Relaxed crystal structures

Cs2Ga2As2O (C2/m), relaxed in r2SCAN+rVV10:
{"group": "C2/m", "cell": {"a": 12.29, "b": 4.085, "c": 8.435, "beta": 120.85}, "sites": [["Cs", "4i", 0.4369, 0, 0.6701], ["Ga", "4i", 0.1676, 0, 0.0522], ["As", "4i", 0.2063, 0, 0.7826], ["O", "2a", 0, 0, 0]]}

CsAs3O8 (C2/c), relaxed in r2SCAN+rVV10:
{"group": "C2/c", "cell": {"a": 8.499, "b": 11.711, "c": 7.59, "beta": 112.89}, "sites": [["Cs", "4e", 0, 0.0759, 0.25], ["As", "4e", 0, 0.4308, 0.25], ["As", "8f", 0.1227, 0.3274, 0.9293], ["O", "8f", 0.1051, 0.326, 0.6802], ["O", "8f", 0.1155, 0.3412, 0.1729], ["O", "8f", 0.1414, 0.4904, 0.9296], ["O", "8f", 0.1483, 0.1735, 0.9684]]}

Cs2O2 (Immm), relaxed in r2SCAN+rVV10:
{"group": "Immm", "cell": {"a": 4.258, "b": 6.384, "c": 7.483}, "sites": [["Cs", "4i", 0, 0, 0.2517], ["O", "4g", 0, 0.383, 0]]}

Cs2Ga3(As3O10)(AsO4)2 (C2/c), relaxed in r2SCAN+rVV10:
{"group": "C2/c", "cell": {"a": 27.082, "b": 5.019, "c": 12.444, "beta": 94.37}, "sites": [["Cs", "8f", 0.1276, 0.0513, 0.3432], ["Ga", "4a", 0, 0, 0], ["Ga", "8f", 0.1986, 0.4278, 0.6139], ["As", "4e", 0, 0.7463, 0.25], ["As", "8f", 0.0697, 0.4966, 0.0839], ["As", "8f", 0.2287, 0.4248, 0.8732], ["O", "8f", 0.0217, 0.0803, 0.8556], ["O", "8f", 0.0389, 0.3201, 0.4889], ["O", "8f", 0.0471, 0.4608, 0.7151], ["O", "8f", 0.0628, 0.1705, 0.0628], ["O", "8f", 0.127, 0.3948, 0.6092], ["O", "8f", 0.1884, 0.4883, 0.4643], ["O", "8f", 0.1935, 0.4901, 0.2608], ["O", "8f", 0.2145, 0.0642, 0.6172], ["O", "8f", 0.2371, 0.0927, 0.8818]]}

Cs2Ga3(As3O10)(AsO4)2 (C2/c), no spin, relaxed in r2SCAN+rVV10:
{"group": "C2/c", "cell": {"a": 27.081, "b": 5.019, "c": 12.444, "beta": 94.36}, "sites": [["Cs", "8f", 0.1276, 0.0513, 0.3427], ["Ga", "4a", 0, 0, 0], ["Ga", "8f", 0.1986, 0.4277, 0.6138], ["As", "4e", 0, 0.7462, 0.25], ["As", "8f", 0.0697, 0.4966, 0.0838], ["As", "8f", 0.2287, 0.4247, 0.8732], ["O", "8f", 0.0217, 0.0803, 0.8556], ["O", "8f", 0.0389, 0.3201, 0.4889], ["O", "8f", 0.0471, 0.4609, 0.7151], ["O", "8f", 0.0628, 0.1704, 0.0627], ["O", "8f", 0.127, 0.3949, 0.6092], ["O", "8f", 0.1884, 0.488, 0.4643], ["O", "8f", 0.1935, 0.4904, 0.2608], ["O", "8f", 0.2144, 0.064, 0.6172], ["O", "8f", 0.2371, 0.0926, 0.8819]]}

Ga3O3(AsO4) (R3m), relaxed in r2SCAN+rVV10:
{"group": "R3m", "cell": {"a": 7.993, "c": 6.832}, "sites": [["Ga", "9b", 0.1283, 0.8717, 0], ["As", "3a", 0, 0, 0.5895], ["O", "3a", 0, 0, 0.8416], ["O", "9b", 0.2063, 0.7937, 0.7751], ["O", "9b", 0.2163, 0.7837, 0.2064]]}
